Relaxed structures from a DFT study of gaseous InHBr; name: bromohydridoindium

They can include metastable forms and fragments. An ion may have rearranged or come apart. Learned potentials proposed many of the starting structures.

The neutral form of InHBr (1 Br, 1 H and 1 In atoms, doublet), relaxed in ωB97X-D3(BJ):
3
pbc="F F F"
In 0.141 0.673 0.361
H -1.501 0.206 0.783
Br 1.36 -0.879 -1.144

The cation of InHBr (1 Br, 1 H and 1 In atoms, charge +1, singlet), relaxed in ωB97X-D3(BJ):
3
pbc="F F F"
In -0.183 0.053 0.119
H -1.528 0.443 0.995
Br 1.71 -0.496 -1.113

The anion of InHBr (1 Br, 1 H and 1 In atoms, charge -1, singlet), relaxed in ωB97X-D3(BJ):
3
pbc="F F F"
In 0.225 0.912 0.51
H -1.446 0.068 0.655
Br 1.221 -0.98 -1.165
